Relaxed crystal structures

TaNb2Ru3 (Pmma), relaxed in r2SCAN:
{"group": "Pmma", "cell": {"a": 13.656, "b": 3.065, "c": 4.527}, "sites": [["Ta", "2e", 0.25, 0, 0.1813], ["Nb", "4i", 0.0754, 0, 0.6914], ["Ru", "2f", 0.25, 0.5, 0.6775], ["Ru", "4j", 0.0945, 0.5, 0.1824]]}

Ta3Ru4Cu (Pmmm), relaxed in r2SCAN:
{"group": "Pmmm", "cell": {"a": 3.235, "b": 4.307, "c": 8.62}, "sites": [["Ta", "1a", 0, 0, 0], ["Ta", "2r", 0, 0.5, 0.271], ["Ru", "1f", 0.5, 0.5, 0], ["Ru", "1h", 0.5, 0.5, 0.5], ["Ru", "2s", 0.5, 0, 0.2442], ["Cu", "1c", 0, 0, 0.5]]}

Ta3Ru4Cu (Im-3m), relaxed in r2SCAN:
{"group": "Im-3m", "cell": {"a": 6.204}, "sites": [["Cu", "2a", 0, 0, 0], ["Ta", "6b", 0, 0.5, 0.5], ["Ru", "8c", 0.25, 0.25, 0.25]]}

Ta2Ni3Ru3 (Pmmm), relaxed in r2SCAN:
{"group": "Pmmm", "cell": {"a": 3.775, "b": 3.825, "c": 7.367}, "sites": [["Ta", "2q", 0, 0, 0.2469], ["Ni", "1e", 0, 0.5, 0], ["Ni", "2t", 0.5, 0.5, 0.2448], ["Ru", "1b", 0.5, 0, 0], ["Ru", "1d", 0.5, 0, 0.5], ["Ru", "1g", 0, 0.5, 0.5]]}

Ta2Ni3Ru3 (P-6m2), relaxed in r2SCAN:
{"group": "P-6m2", "cell": {"a": 5.404, "c": 4.247}, "sites": [["Ta", "1c", "1/3", "2/3", 0], ["Ta", "1f", "2/3", "1/3", 0.5], ["Ni", "3j", 0.8369, 0.1631, 0], ["Ru", "3k", 0.1601, 0.8399, 0.5]]}

LiTa5Ru6 (Immm), relaxed in r2SCAN:
{"group": "Immm", "cell": {"a": 4.416, "b": 6.239, "c": 13.221}, "sites": [["Li", "2a", 0, 0, 0], ["Ta", "2d", 0.5, 0, 0.5], ["Ta", "4i", 0, 0, 0.3363], ["Ta", "4j", 0.5, 0, 0.1629], ["Ru", "4h", 0, 0.2531, 0.5], ["Ru", "8l", 0, 0.249, 0.168]]}

TaRu3 (P63/mmc), relaxed in r2SCAN:
{"group": "P6_3/mmc", "cell": {"a": 5.554, "c": 4.35}, "sites": [["Ta", "2c", "1/3", "2/3", 0.25], ["Ru", "6h", 0.8336, 0.6672, 0.25]]}
